Relaxed structures: Pm-3m FeNi3(111) on R-3c Cr2O3(0001)

1 cell of FeNi3(111) on 1 of Cr2O3(0001), with [1-10] along [1-210]; the film is strained by −0.3% and −0.3% in the plane and +0.3% along its normal. The learned potential PET-MAD placed the film on the substrate, for up to three pairs of terminations. DFT then relaxed up to 6 Å on each side of the interface, with the rest of the substrate held and the rest of the film rigid, and the same atoms of each slab alone.

The interface (16 Cr, 6 Fe, 18 Ni and 24 O atoms), relaxed in r2SCAN+rVV10:
64
Lattice="4.943 0 0 -2.4715 4.2808 0 0 0 43.2" pbc="T T F"
Cr -0.002 2.854 7.23
O 1.537 0.067 7.39
O 4.116 1.299 7.389
O 1.758 2.915 7.388
Cr 2.471 1.427 8.298
Cr 4.942 0 8.645
O 3.24 0.105 9.645
O 0.944 1.421 9.646
O 3.231 2.754 9.646
Cr -0.001 2.854 10.497
Cr 2.471 1.427 11.075
O -0.76 1.537 11.916
O 1.521 2.854 11.916
O -0.76 4.171 11.916
Cr 0 0 12.864
Cr 0 2.854 13.238
O 3.423 0 14.187
O 0.76 1.317 14.187
O -1.711 2.964 14.187
Cr 2.471 1.427 15.135
Cr 0 0 15.509
O 1.711 0.11 16.458
O 3.992 1.427 16.458
O 1.711 2.744 16.458
Cr 0 2.854 17.406
Cr 2.471 1.427 17.78
O 0.76 1.537 18.729
O -1.521 2.854 18.729
O 0.76 4.171 18.729
Cr -0.001 0.002 19.677
Cr -0.003 2.859 20.045
O 1.543 0.024 20.999
O 4.152 1.333 20.985
O 1.707 2.951 21
Cr 2.474 1.45 22.049
Cr -0.002 0.026 22.25
O 0.893 1.432 23.203
O 3.215 2.829 23.242
O 3.319 0.149 23.335
Cr -0.009 2.884 23.8
Fe 3.657 0.544 25.683
Ni 1.188 0.57 25.834
Ni 2.459 2.72 25.792
Ni -0.028 2.678 25.983
Ni 2.459 1.293 27.804
Ni 1.23 3.444 27.841
Fe -1.281 3.454 27.85
Ni -0.031 1.273 27.869
Fe 1.215 2.004 29.856
Ni 3.683 2.005 29.863
Ni -0.02 4.147 29.858
Ni 2.446 4.144 29.889
Ni 1.212 0.58 31.889
Fe 3.683 0.58 31.889
Ni -0.024 2.721 31.889
Ni 2.448 2.721 31.889
Ni -0.024 1.294 33.919
Ni 2.448 1.294 33.919
Fe -1.26 3.434 33.919
Ni 1.212 3.434 33.919
Fe 1.212 2.007 35.948
Ni 3.683 2.007 35.948
Ni -0.024 4.148 35.948
Ni 2.448 4.148 35.948

The strained slab of Pm-3m FeNi3(111) alone (6 Fe and 18 Ni atoms), relaxed in r2SCAN+rVV10:
24
Lattice="4.943 0 0 -2.4715 4.2808 0 0 0 24" pbc="T T F"
Ni 0.192 1.845 6.973
Ni 2.679 1.845 6.974
Ni -1.036 3.972 6.974
Fe 1.436 3.981 6.956
Fe -1.036 2.554 8.926
Ni 0.199 0.413 8.967
Ni 2.672 0.413 8.968
Ni 1.436 2.555 8.967
Fe 1.427 1.132 10.99
Ni 3.899 1.134 10.986
Ni 0.19 3.271 10.986
Ni 2.664 3.272 10.988
Ni 0.191 1.845 13.015
Ni 2.663 1.845 13.015
Ni -1.044 3.986 13.015
Fe 1.427 3.986 13.015
Ni 0.192 0.418 15.044
Ni 2.663 0.418 15.044
Fe -1.044 2.559 15.044
Ni 1.427 2.559 15.044
Fe 1.427 1.132 17.073
Ni 3.899 1.132 17.073
Ni 0.191 3.272 17.073
Ni 2.663 3.272 17.073
